Relaxed structures from a DFT study of di-sec-butylamine adsorbed on hydroxylated α-Al2O3(0001), with 15.3 bridging OH per nm²

They can include metastable forms and reference structures, such as a clean host or a free molecule. Learned potentials proposed many of the starting structures, and made any amorphous part.

The free adsorbate (C8H19N), relaxed in r2SCAN+rVV10:
28
C8H19N
C -2.807 -1.234 0.581
C -2.492 0.041 -0.186
C -1.13 0.639 0.168
C -0.967 2.031 -0.443
N -0.067 -0.286 -0.235
C 1.208 -0.125 0.464
C 1.162 -0.873 1.791
C 2.347 -0.648 -0.408
C 2.623 0.191 -1.65
H -2.863 -1.037 1.654
H -2.028 -1.978 0.417
H -3.763 -1.66 0.271
H -3.266 0.793 -0.002
H -2.506 -0.156 -1.265
H -1.075 0.726 1.26
H -1.087 1.978 -1.53
H -1.713 2.729 -0.059
H 0.021 2.446 -0.233
H 0.076 -0.183 -1.234
H 1.417 0.94 0.675
H 2.074 -0.701 2.366
H 0.315 -0.554 2.4
H 1.057 -1.945 1.608
H 2.115 -1.681 -0.689
H 3.252 -0.688 0.205
H 3.48 -0.196 -2.202
H 2.841 1.227 -1.38
H 1.778 0.203 -2.343

A slab (Al49C8H40NO84), relaxed in r2SCAN+rVV10 with the first 35 atoms held:
182
Lattice="12.5758 0 0 -6.2879 10.891 0 0 0 31" pbc="T T F"
Al 0.001 0 5
Al 8.085 1.556 5
Al 3.594 3.112 5
Al -0.897 4.668 5
Al 7.187 6.224 5
Al 2.696 7.78 5
Al -1.796 9.335 5
O 11.002 0.59 5.137
O 1.299 1.069 5.137
O 3.871 1.453 5.137
O 6.511 2.146 5.137
O 9.383 2.625 5.137
O -0.621 3.009 5.137
O 2.019 3.702 5.137
O 4.892 4.181 5.137
O 7.464 4.565 5.137
O -2.472 5.258 5.137
O 0.401 5.737 5.137
O 2.972 6.121 5.137
O 5.612 6.814 5.137
O -4.091 7.293 5.137
O -1.519 7.677 5.137
O 1.121 8.369 5.137
O 3.994 8.848 5.137
O 6.565 9.233 5.137
O -3.37 9.925 5.137
O -0.498 10.404 5.137
O 2.074 10.789 5.137
Al 5.391 1.038 6.002
Al 0.899 2.594 6.002
Al 8.984 4.149 6.002
Al 4.492 5.705 6.002
Al 0.001 7.261 6.002
Al -4.49 8.817 6.002
Al 3.594 10.373 6.002
Al 2.695 0.52 6.281
Al 10.78 2.075 6.281
Al 6.288 3.631 6.281
Al 1.797 5.187 6.281
Al -2.694 6.742 6.281
Al 5.391 8.299 6.281
Al 0.899 9.854 6.281
O 4.275 0.065 7.282
O 6.788 0.559 7.278
O 9.597 0.933 7.279
O -0.217 1.622 7.279
O 2.298 2.115 7.277
O 5.106 2.488 7.281
O 7.868 3.177 7.281
O 10.381 3.671 7.278
O 0.614 4.045 7.278
O 3.378 4.734 7.28
O 5.891 5.227 7.279
O 8.699 5.601 7.279
O -1.115 6.289 7.28
O 1.399 6.783 7.278
O 4.209 7.157 7.279
O 6.97 7.845 7.281
O -3.092 8.339 7.279
O -0.283 8.713 7.278
O 2.479 9.401 7.281
O 4.993 9.894 7.279
O -4.775 10.267 7.279
Al -1.795 9.334 8.15
Al 0.003 0.001 8.151
Al 8.085 1.554 8.152
Al 3.593 3.112 8.153
Al -0.897 4.666 8.151
Al 7.188 6.223 8.151
Al 2.697 7.778 8.151
Al 5.385 1.039 8.612
Al 0.896 2.594 8.612
Al 8.98 4.15 8.611
Al 4.489 5.705 8.612
Al -0.001 7.261 8.61
Al -4.494 8.819 8.612
Al 3.591 10.373 8.611
O 8.361 0.12 9.465
O 11.184 0.477 9.469
O 1.108 0.962 9.457
O 3.867 1.674 9.469
O 6.695 2.032 9.469
O 9.196 2.521 9.467
O -0.624 3.233 9.462
O 2.205 3.593 9.461
O 4.705 4.075 9.467
O 7.462 4.788 9.464
O -2.289 5.146 9.468
O 0.213 5.633 9.465
O 2.971 6.345 9.464
O 5.795 6.701 9.47
O 8.297 7.188 9.465
O -1.52 7.901 9.46
O 1.306 8.257 9.467
O 3.808 8.744 9.468
O 6.566 9.456 9.47
O -3.19 9.815 9.475
O -0.683 10.3 9.467
Al 2.689 0.519 10.397
Al 10.78 2.074 10.386
Al 6.289 3.629 10.383
Al 1.797 5.183 10.384
Al -2.694 6.741 10.382
Al 5.391 8.297 10.388
Al 0.902 9.852 10.384
Al 12.553 0.021 10.72
Al 8.063 1.576 10.724
Al 3.57 3.124 10.728
Al -0.921 4.689 10.723
Al 7.163 6.242 10.723
Al 2.674 7.798 10.723
Al -1.815 9.354 10.718
O 6.943 0.44 11.618
H 4.823 0.61 11.637
O 9.605 1.099 11.569
O -0.422 1.547 11.625
O 2.426 2.005 11.581
H 0.333 2.161 11.625
O 5.119 2.651 11.562
O 7.661 3.097 11.63
O -2.045 3.556 11.612
O 0.62 4.214 11.561
O 3.171 4.653 11.625
O 6.039 5.11 11.611
H 3.925 5.267 11.646
O 8.705 5.769 11.569
O -1.323 6.211 11.628
O 1.549 6.666 11.61
H -0.567 6.823 11.649
O 4.215 7.323 11.571
O 6.766 7.766 11.629
O -2.941 8.222 11.6
H 7.52 8.379 11.64
O -0.273 8.873 11.563
O 2.273 9.32 11.63
O 5.144 9.778 11.616
O -4.777 10.464 11.599
O -2.207 10.872 11.634
H 8.415 3.711 11.652
H 3.028 9.932 11.652
H 7.358 0.142 12.431
H -1.644 3.269 12.435
H 6.436 4.822 12.437
H 1.944 6.373 12.435
H -2.538 7.929 12.421
H 5.556 9.489 12.434
H 9.774 1.36 12.474
H 2.592 1.747 12.497
H 5.302 2.906 12.465
H 0.794 4.441 12.474
H 8.872 6.034 12.473
H 4.379 7.592 12.474
H -0.089 9.113 12.47
H -4.655 10.863 12.467
H -4.294 9.092 13.613
H 3.484 0.204 13.731
H 3.619 3.28 13.653
H 5.432 1.389 14.067
H 1.203 2.871 14.119
H 0.184 0.063 14.241
H -1.859 9.245 14.189
N 2.837 0.678 14.358
H 1.665 4.551 14.462
H -2.451 7.613 14.504
C 3.277 3.128 14.68
C -3.983 9.156 14.66
C 1.809 3.51 14.765
C -2.549 8.661 14.805
C 5.073 1.411 15.102
C 3.574 1.698 15.135
C 0.625 0.056 15.243
H -4.653 8.501 15.224
C -4.184 10.581 15.175
H 3.871 3.806 15.303
H 5.293 0.438 15.549
H 5.642 2.171 15.642
H 0.494 1.056 15.658
H 1.43 3.413 15.787
H -2.209 8.732 15.841
H 6.361 10.241 15.868
H 3.226 1.62 16.174
H -3.782 10.604 16.201

A slab (Al49C8H40NO84), relaxed in r2SCAN+rVV10 with the first 35 atoms held:
182
Lattice="12.5758 0 0 -6.2879 10.891 0 0 0 31" pbc="T T F"
Al 0.001 0 5
Al 8.085 1.556 5
Al 3.594 3.112 5
Al -0.897 4.668 5
Al 7.187 6.224 5
Al 2.696 7.78 5
Al -1.796 9.335 5
O 11.002 0.59 5.137
O 1.299 1.069 5.137
O 3.871 1.453 5.137
O 6.511 2.146 5.137
O 9.383 2.625 5.137
O -0.621 3.009 5.137
O 2.019 3.702 5.137
O 4.892 4.181 5.137
O 7.464 4.565 5.137
O -2.472 5.258 5.137
O 0.401 5.737 5.137
O 2.972 6.121 5.137
O 5.612 6.814 5.137
O -4.091 7.293 5.137
O -1.519 7.677 5.137
O 1.121 8.369 5.137
O 3.994 8.848 5.137
O 6.565 9.233 5.137
O -3.37 9.925 5.137
O -0.498 10.404 5.137
O 2.074 10.789 5.137
Al 5.391 1.038 6.002
Al 0.899 2.594 6.002
Al 8.984 4.149 6.002
Al 4.492 5.705 6.002
Al 0.001 7.261 6.002
Al -4.49 8.817 6.002
Al 3.594 10.373 6.002
Al 2.694 0.521 6.281
Al 10.781 2.074 6.281
Al 6.289 3.63 6.28
Al 1.797 5.187 6.282
Al -2.694 6.741 6.28
Al 5.39 8.299 6.282
Al 0.9 9.854 6.28
O 4.274 0.066 7.279
O 6.79 0.558 7.275
O 9.601 0.931 7.277
O -0.216 1.623 7.282
O 2.297 2.116 7.278
O 5.107 2.489 7.278
O 7.87 3.175 7.279
O 10.382 3.672 7.277
O 0.615 4.047 7.279
O 3.377 4.733 7.282
O 5.89 5.225 7.276
O 8.698 5.6 7.279
O -1.116 6.29 7.283
O 1.398 6.782 7.28
O 4.208 7.155 7.279
O 6.97 7.844 7.28
O -3.093 8.338 7.28
O -0.285 8.711 7.279
O 2.48 9.399 7.28
O 4.996 9.892 7.281
O -4.776 10.266 7.282
Al 8.091 1.55 8.147
Al 7.183 6.222 8.145
Al -1.797 9.337 8.143
Al 0.001 0.002 8.162
Al 3.594 3.111 8.155
Al -0.896 4.665 8.153
Al 2.697 7.777 8.153
Al 5.388 1.041 8.607
Al 0.897 2.596 8.615
Al 8.982 4.143 8.609
Al 4.485 5.703 8.613
Al -0.003 7.263 8.611
Al -4.496 8.819 8.608
Al 3.6 10.368 8.615
O 8.365 0.117 9.459
O 11.195 0.467 9.471
O 1.112 0.963 9.464
O 3.873 1.685 9.458
O 6.699 2.026 9.464
O 9.204 2.516 9.463
O -0.622 3.238 9.464
O 2.203 3.596 9.469
O 4.707 4.075 9.468
O 7.458 4.776 9.459
O -2.292 5.146 9.466
O 0.207 5.637 9.471
O 2.969 6.344 9.467
O 5.791 6.692 9.468
O 8.291 7.184 9.465
O -1.528 7.907 9.468
O 1.303 8.256 9.467
O 3.81 8.739 9.47
O 6.572 9.44 9.479
O -3.191 9.823 9.472
O -0.677 10.299 9.455
Al 2.698 0.554 10.392
Al 10.796 2.064 10.385
Al 6.288 3.608 10.387
Al 1.793 5.188 10.393
Al -2.704 6.744 10.369
Al 5.391 8.291 10.409
Al 0.907 9.85 10.383
Al 8.073 1.567 10.714
Al 3.576 3.145 10.734
Al -0.929 4.698 10.729
Al 7.148 6.196 10.707
Al 2.676 7.797 10.724
Al -1.802 9.378 10.701
Al -6.281 10.881 10.746
O 8.708 5.775 11.55
O 4.089 0.002 11.607
O 6.946 0.437 11.605
H 4.836 0.624 11.641
O 9.611 1.099 11.565
O -0.403 1.538 11.609
O 2.432 2.03 11.586
H 0.362 2.138 11.635
O 5.116 2.64 11.563
O 7.67 3.084 11.626
O -2.04 3.553 11.619
H 8.428 3.692 11.639
O 0.611 4.229 11.574
O 3.169 4.664 11.633
O 6.034 5.078 11.61
O -1.349 6.237 11.623
O 1.543 6.674 11.61
O 4.21 7.323 11.589
O 6.746 7.695 11.636
H 7.567 8.196 11.641
O -3.005 8.286 11.594
O -0.288 8.877 11.571
O 2.273 9.32 11.621
O 5.176 9.758 11.628
O -4.729 10.546 11.65
H 3.913 5.289 11.664
H -0.594 6.849 11.653
H 3.026 9.935 11.65
H -4.293 9.697 11.784
H 7.346 0.148 12.429
H 2.697 1.666 12.433
H -1.632 3.26 12.437
H 6.422 4.801 12.443
H 1.933 6.395 12.442
H -2.648 8.011 12.443
H 9.736 1.382 12.47
H 5.284 2.877 12.475
H 0.791 4.468 12.483
H 8.915 5.922 12.472
H 4.369 7.64 12.48
H -0.13 9.161 12.471
H 5.492 9.556 12.527
H 11.194 0.826 13.622
H 8.012 7.636 13.658
H -5.437 10.033 13.841
H 3.64 9.58 14.045
H -3.291 9.768 14.084
H 8.844 0.061 14.211
H 5.67 7.03 14.311
N 6.399 9.67 14.437
H 0.959 1.387 14.513
H -2.257 8.403 14.493
C 10.927 0.52 14.639
C 3.442 10.474 14.637
C -4.377 7.959 14.686
C -3.19 8.913 14.758
H 10.684 1.43 15.201
C 6.896 8.535 15.236
H 8.425 7.056 15.263
C 5.821 7.457 15.307
C 5.888 10.787 15.258
C 0.684 0.947 15.477
H 4.872 7.877 15.648
H 3.187 10.162 15.654
H -3.062 9.295 15.774
H 1.579 0.501 15.918
H 6.106 6.654 15.991
H 0.342 1.751 16.133
H 5.6 10.359 16.227
H 7.11 8.884 16.26

A slab (Al49C8H40NO84), relaxed in r2SCAN+rVV10 with the first 35 atoms held:
182
Lattice="12.5758 0 0 -6.2879 10.891 0 0 0 31" pbc="T T F"
Al 0.001 0 5
Al 8.085 1.556 5
Al 3.594 3.112 5
Al -0.897 4.668 5
Al 7.187 6.224 5
Al 2.696 7.78 5
Al -1.796 9.335 5
O 11.002 0.59 5.137
O 1.299 1.069 5.137
O 3.871 1.453 5.137
O 6.511 2.146 5.137
O 9.383 2.625 5.137
O -0.621 3.009 5.137
O 2.019 3.702 5.137
O 4.892 4.181 5.137
O 7.464 4.565 5.137
O -2.472 5.258 5.137
O 0.401 5.737 5.137
O 2.972 6.121 5.137
O 5.612 6.814 5.137
O -4.091 7.293 5.137
O -1.519 7.677 5.137
O 1.121 8.369 5.137
O 3.994 8.848 5.137
O 6.565 9.233 5.137
O -3.37 9.925 5.137
O -0.498 10.404 5.137
O 2.074 10.789 5.137
Al 5.391 1.038 6.002
Al 0.899 2.594 6.002
Al 8.984 4.149 6.002
Al 4.492 5.705 6.002
Al 0.001 7.261 6.002
Al -4.49 8.817 6.002
Al 3.594 10.373 6.002
Al 2.695 0.519 6.281
Al 10.78 2.075 6.281
Al 6.288 3.631 6.281
Al 1.797 5.187 6.281
Al -2.694 6.742 6.28
Al 5.391 8.299 6.281
Al 0.899 9.854 6.28
O 4.275 0.065 7.282
O 6.788 0.559 7.278
O 9.597 0.933 7.279
O -0.217 1.621 7.279
O 2.298 2.115 7.277
O 5.106 2.488 7.281
O 7.868 3.177 7.282
O 10.381 3.671 7.278
O 0.615 4.045 7.277
O 3.378 4.734 7.28
O 5.891 5.227 7.279
O 8.699 5.601 7.279
O -1.114 6.288 7.279
O 1.4 6.782 7.278
O 4.209 7.157 7.279
O 6.97 7.845 7.281
O -3.092 8.339 7.279
O -0.282 8.713 7.278
O 2.479 9.4 7.281
O 4.993 9.894 7.279
O -4.775 10.267 7.279
Al -0.897 4.666 8.15
Al -1.795 9.333 8.149
Al 0.003 0.001 8.151
Al 8.085 1.554 8.152
Al 3.593 3.111 8.153
Al 7.188 6.223 8.151
Al 2.697 7.778 8.151
Al 5.385 1.039 8.612
Al 0.896 2.593 8.611
Al 8.98 4.149 8.611
Al 4.489 5.704 8.612
Al -0.001 7.261 8.609
Al -4.493 8.819 8.612
Al 3.592 10.373 8.611
O 8.361 0.12 9.465
O 11.184 0.476 9.469
O 1.108 0.961 9.459
O 3.867 1.674 9.47
O 6.694 2.032 9.47
O 9.195 2.52 9.467
O -0.625 3.232 9.461
O 2.205 3.592 9.46
O 4.706 4.075 9.467
O 7.462 4.788 9.464
O -2.29 5.145 9.467
O 0.212 5.632 9.464
O 2.971 6.344 9.464
O 5.796 6.701 9.47
O 8.297 7.187 9.464
O -1.52 7.9 9.457
O 1.307 8.257 9.466
O 3.808 8.744 9.468
O 6.567 9.455 9.47
O -3.189 9.815 9.475
O -0.683 10.299 9.466
Al 2.69 0.518 10.399
Al 10.78 2.073 10.385
Al 6.289 3.629 10.385
Al 1.797 5.183 10.383
Al -2.694 6.741 10.379
Al 5.39 8.297 10.388
Al 0.903 9.852 10.384
Al 12.554 0.02 10.722
Al 8.062 1.575 10.725
Al 3.57 3.124 10.726
Al -0.922 4.688 10.722
Al 7.164 6.243 10.722
Al 2.674 7.797 10.722
Al -1.813 9.355 10.717
O 6.941 0.44 11.617
H 4.825 0.608 11.638
O 9.605 1.099 11.569
O -0.422 1.547 11.625
O 2.425 2.004 11.581
H 0.333 2.161 11.623
O 5.117 2.653 11.566
O 7.661 3.097 11.631
O -2.045 3.555 11.611
O 0.621 4.212 11.557
O 3.171 4.652 11.624
O 6.04 5.11 11.612
H 3.925 5.266 11.646
O 8.706 5.769 11.569
O -1.322 6.21 11.627
O 1.549 6.665 11.61
H -0.565 6.821 11.645
O 4.215 7.322 11.57
O 6.766 7.766 11.629
O -2.939 8.22 11.596
H 7.517 8.382 11.643
O -0.271 8.871 11.558
O 2.273 9.319 11.63
O 5.144 9.777 11.616
O -4.776 10.462 11.602
O -2.207 10.872 11.636
H 8.415 3.711 11.653
H 3.028 9.932 11.652
H 7.351 0.143 12.433
H -1.645 3.268 12.435
H 6.44 4.822 12.437
H 1.944 6.37 12.434
H -2.531 7.924 12.413
H 5.555 9.488 12.434
H 9.774 1.359 12.474
H 2.597 1.746 12.495
H 5.291 2.917 12.469
H 0.794 4.431 12.472
H 8.872 6.037 12.472
H 4.379 7.59 12.474
H -0.081 9.095 12.468
H -4.653 10.85 12.475
H -4.163 9.061 13.61
H 3.538 3.292 13.674
H 3.525 0.247 13.752
H 1.122 2.796 14.091
H -1.724 9.332 14.129
H 5.427 1.496 14.197
H -6.053 10.784 14.342
N 2.847 0.669 14.386
H 1.51 4.494 14.441
H -2.212 7.662 14.422
C -3.826 9.115 14.649
C 3.175 3.137 14.695
C 1.69 3.46 14.747
C -2.363 8.696 14.747
C 5.021 1.498 15.214
C 3.512 1.726 15.178
H -4.445 8.412 15.214
C -4.087 10.513 15.204
H 3.726 3.845 15.323
C -5.578 10.799 15.328
H 5.257 0.532 15.666
H 0.539 0.899 15.752
H 5.535 2.276 15.783
H 1.296 3.349 15.761
H -2.002 8.763 15.777
H 6.506 10.063 15.968
H 3.121 1.644 16.2
H -3.65 10.538 16.217

A slab (Al49C8H40NO84), relaxed in r2SCAN+rVV10 with the first 35 atoms held:
182
Lattice="12.5758 0 0 -6.2879 10.891 0 0 0 31" pbc="T T F"
Al 0.001 0 5
Al 8.085 1.556 5
Al 3.594 3.112 5
Al -0.897 4.668 5
Al 7.187 6.224 5
Al 2.696 7.78 5
Al -1.796 9.335 5
O 11.002 0.59 5.137
O 1.299 1.069 5.137
O 3.871 1.453 5.137
O 6.511 2.146 5.137
O 9.383 2.625 5.137
O -0.621 3.009 5.137
O 2.019 3.702 5.137
O 4.892 4.181 5.137
O 7.464 4.565 5.137
O -2.472 5.258 5.137
O 0.401 5.737 5.137
O 2.972 6.121 5.137
O 5.612 6.814 5.137
O -4.091 7.293 5.137
O -1.519 7.677 5.137
O 1.121 8.369 5.137
O 3.994 8.848 5.137
O 6.565 9.233 5.137
O -3.37 9.925 5.137
O -0.498 10.404 5.137
O 2.074 10.789 5.137
Al 5.391 1.038 6.002
Al 0.899 2.594 6.002
Al 8.984 4.149 6.002
Al 4.492 5.705 6.002
Al 0.001 7.261 6.002
Al -4.49 8.817 6.002
Al 3.594 10.373 6.002
Al 2.696 0.519 6.28
Al 10.78 2.075 6.281
Al 6.289 3.631 6.281
Al 1.797 5.187 6.281
Al -2.694 6.742 6.281
Al 5.39 8.298 6.281
Al 0.899 9.854 6.281
O 4.275 0.066 7.278
O 6.79 0.56 7.278
O 9.598 0.933 7.279
O -0.217 1.621 7.28
O 2.297 2.115 7.276
O 5.107 2.489 7.278
O 7.869 3.177 7.282
O 10.382 3.672 7.28
O 0.614 4.045 7.278
O 3.378 4.733 7.279
O 5.891 5.227 7.278
O 8.7 5.6 7.281
O -1.115 6.289 7.281
O 1.399 6.783 7.279
O 4.208 7.156 7.28
O 6.971 7.844 7.281
O -3.092 8.338 7.278
O -0.283 8.712 7.279
O 2.478 9.4 7.282
O 4.992 9.893 7.278
O -4.775 10.267 7.278
Al 3.594 3.111 8.149
Al -1.795 9.335 8.147
Al -6.286 10.889 8.149
Al 8.086 1.555 8.151
Al -0.896 4.667 8.154
Al 7.187 6.221 8.152
Al 2.696 7.776 8.155
Al 5.388 1.04 8.61
Al 0.897 2.594 8.61
Al 8.982 4.152 8.613
Al 4.488 5.706 8.613
Al -0.002 7.261 8.612
Al -4.494 8.816 8.611
Al 3.59 10.371 8.612
O 8.361 0.121 9.465
O 11.184 0.476 9.467
O 1.111 0.961 9.461
O 3.869 1.676 9.46
O 6.695 2.033 9.47
O 9.197 2.522 9.467
O -0.621 3.232 9.464
O 2.203 3.591 9.462
O 4.708 4.075 9.464
O 7.463 4.788 9.466
O -2.288 5.144 9.477
O 0.211 5.631 9.464
O 2.97 6.343 9.464
O 5.796 6.7 9.469
O 8.299 7.187 9.467
O -1.52 7.899 9.466
O 1.302 8.256 9.472
O 3.806 8.742 9.469
O 6.563 9.454 9.464
O -3.187 9.815 9.464
O -0.685 10.303 9.462
Al 2.695 0.519 10.385
Al 10.781 2.074 10.38
Al 6.289 3.628 10.389
Al 1.794 5.18 10.392
Al -2.693 6.74 10.391
Al 5.39 8.295 10.389
Al 0.9 9.853 10.384
Al 12.553 0.017 10.719
Al 8.064 1.577 10.723
Al 3.572 3.133 10.716
Al -0.91 4.684 10.728
Al 7.164 6.243 10.722
Al 2.673 7.793 10.729
Al -1.823 9.359 10.713
O 6.946 0.442 11.618
O 9.607 1.103 11.57
O -0.415 1.546 11.617
O 2.435 2.002 11.583
H 0.343 2.158 11.614
O 5.11 2.651 11.568
O 7.663 3.097 11.631
O -2.032 3.551 11.624
O 0.626 4.225 11.584
O 3.175 4.652 11.624
O 6.04 5.109 11.611
H 3.925 5.27 11.648
O 8.705 5.768 11.577
O -1.316 6.209 11.642
O 1.542 6.663 11.601
H -0.561 6.824 11.645
O 4.217 7.321 11.57
O 6.765 7.764 11.63
O -2.947 8.225 11.602
H 7.518 8.38 11.647
O -0.285 8.896 11.572
O 2.272 9.317 11.631
O 5.141 9.779 11.611
O -4.77 10.435 11.568
O -2.223 10.876 11.629
H 4.809 0.61 11.653
H 8.413 3.714 11.657
H 3.029 9.928 11.653
H 7.368 0.15 12.43
H 2.785 1.755 12.441
H -1.589 3.231 12.415
H 6.434 4.823 12.439
H 1.865 6.337 12.446
H -2.558 7.966 12.44
H 5.539 9.492 12.437
H 9.766 1.381 12.472
H 5.268 2.91 12.475
H 0.785 4.518 12.492
H 8.852 6.056 12.478
H 4.382 7.573 12.478
H -0.165 9.249 12.453
H -4.6 10.698 12.472
H 0.632 7.762 13.576
H 0.339 2.59 13.774
H -0.432 5.495 13.945
H 2.614 3.583 14.007
H -1.731 7.085 14.169
H -1.55 8.838 14.266
H 2.802 6.587 14.432
H 2.675 1.867 14.459
N 0.405 5.265 14.476
H -1.897 3.78 14.586
C 0.297 7.735 14.617
C 2.26 2.844 14.728
C -1.218 7.891 14.701
C 0.738 2.799 14.771
H 0.777 8.578 15.124
C 0.118 4.083 15.321
C 0.81 6.45 15.258
H 0.411 1.972 15.412
C 2.325 6.473 15.41
C -1.384 3.936 15.541
H 2.669 3.095 15.711
H -1.557 7.873 15.74
H 2.69 5.541 15.844
H -1.801 4.838 15.996
H 2.641 7.299 16.05
H -1.617 3.087 16.187
H 0.592 4.272 16.293
H 0.365 6.389 16.267

The free adsorbate (C8H19N), relaxed in r2SCAN+rVV10:
28
C8H19N
C -1.076 2.822 -0.722
C 0.369 2.431 -0.45
C 0.498 1.154 0.38
C 1.942 0.929 0.826
N -0.041 0.019 -0.377
C -0.499 -1.113 0.429
C -1.915 -0.846 0.923
C -0.453 -2.393 -0.401
C 0.953 -2.87 -0.744
H -1.6 3.043 0.211
H -1.602 2.005 -1.216
H -1.138 3.708 -1.355
H 0.889 3.243 0.068
H 0.902 2.278 -1.396
H -0.132 1.267 1.27
H 2.6 0.881 -0.047
H 2.297 1.741 1.464
H 2.047 -0.005 1.38
H 0.673 -0.291 -1.027
H 0.153 -1.267 1.309
H -2.249 -1.642 1.592
H -1.978 0.098 1.466
H -2.598 -0.788 0.073
H -1.033 -2.227 -1.316
H -0.971 -3.178 0.158
H 0.925 -3.817 -1.284
H 1.545 -3.02 0.162
H 1.493 -2.16 -1.375
